Relaxed crystal structures

Nb2N (Pnma), no spin, relaxed in r2SCAN:
{"group": "Pnma", "cell": {"a": 10.728, "b": 3.094, "c": 4.888}, "sites": [["Nb", "4c", 0.2071, 0.25, 0.2406], ["Nb", "4c", 0.0456, 0.25, 0.7536], ["N", "4c", 0.3768, 0.25, -0.0071]]}

Nb4AlC2 (Cmcm), relaxed in PBEsol:
{"group": "Cmcm", "cell": {"a": 3.26, "b": 10.518, "c": 11.24}, "sites": [["Nb", "4a", 0, 0, 0], ["Nb", "4c", 0, 0.4147, 0.25], ["Nb", "8f", 0, 0.2625, 0.6067], ["Al", "4c", 0, 0.1074, 0.25], ["C", "8f", 0, 0.3644, 0.0608]]}
